Relaxed point defects in PbO2 (Pbcn)

Each is one defect in a periodic cell, named by the atoms that it adds and removes. Nearby atoms may have rearranged, and its site needn't be the most stable one. Unless it was free, the lattice is the bulk crystal's, which may come from another functional.

One interstitial Ga atom (GaO48Pb24), relaxed in r2SCAN with the lattice free:
73
Lattice="5.0755 -6.0519 5.5343 5.0566 -6.0519 -5.5169 15.2012 0.0025 0.0259" pbc="T T T"
Pb 10.121 -5.067 -4.217
Pb 4.999 -5.015 -4.186
Pb 15.274 -4.981 -4.071
O 9.03 -6.685 -3.165
O 19.054 -6.671 -3.155
O 3.689 -3.636 -3.187
O 13.853 -3.602 -3.192
O 14.018 -6.615 -3.105
O 8.887 -3.731 -2.924
O 6.21 -5.594 -2.455
O 16.532 -8.549 -2.395
O 21.615 -8.491 -2.324
O 11.603 -8.413 -2.3
O 16.321 -5.434 -2.236
O 11.215 -5.185 -2.205
O 11.38 -2.439 -2.171
Pb 20.225 -7.16 -1.353
Pb 10.171 -7.144 -1.361
Pb 12.996 -4.172 -1.355
Pb 17.757 -4.09 -1.354
Ga 10.135 -3.749 -1.355
Pb 12.656 -10.135 -1.349
Pb 17.735 -10.119 -1.349
Pb 22.837 -10.068 -1.339
Pb 15.236 -7.198 -1.341
Pb 7.272 -4.209 -1.348
O 9.081 -5.188 -0.501
O 8.919 -2.427 -0.521
O 14.017 -11.549 -0.42
O 24.153 -11.5 -0.419
O 18.837 -8.458 -0.392
O 8.765 -8.422 -0.383
O 19.176 -5.412 -0.424
O 3.703 -2.441 -0.399
O 13.877 -2.441 -0.387
O 19.107 -11.422 -0.312
O 13.89 -8.556 -0.321
O 14.052 -5.602 -0.3
O 11.399 -3.722 0.224
O 21.633 -9.652 0.44
O 6.295 -6.59 0.361
O 16.586 -3.63 0.431
O 1.151 -0.615 0.399
O 6.291 -0.649 0.426
O 11.577 -9.734 0.514
O 16.559 -9.698 0.465
O 11.276 -6.694 0.465
O 16.395 -6.678 0.459
O 6.433 -3.601 0.489
O 11.315 -0.593 0.472
Pb 7.576 -8.006 1.406
Pb 12.713 -8.024 1.437
Pb 17.687 -8.041 1.449
Pb 5.033 -5.019 1.408
Pb 15.263 -4.98 1.407
Pb 2.527 -1.953 1.385
Pb 7.706 -1.986 1.376
Pb 12.679 -1.98 1.372
Pb 10.184 -5.065 1.511
O 13.773 -3.687 2.298
O 8.975 -6.678 2.377
O 19.107 -6.708 2.375
O 14.072 -6.636 2.375
O 3.728 -3.602 2.358
O 8.807 -3.648 2.363
O 11.502 -8.512 3.201
O 21.631 -8.494 3.206
O 6.241 -5.435 3.174
O 16.443 -5.395 3.185
O 11.355 -5.51 3.257
Pb 10.137 -7.159 4.181
Pb 20.308 -7.097 4.16
Pb 15.224 -6.858 4.188
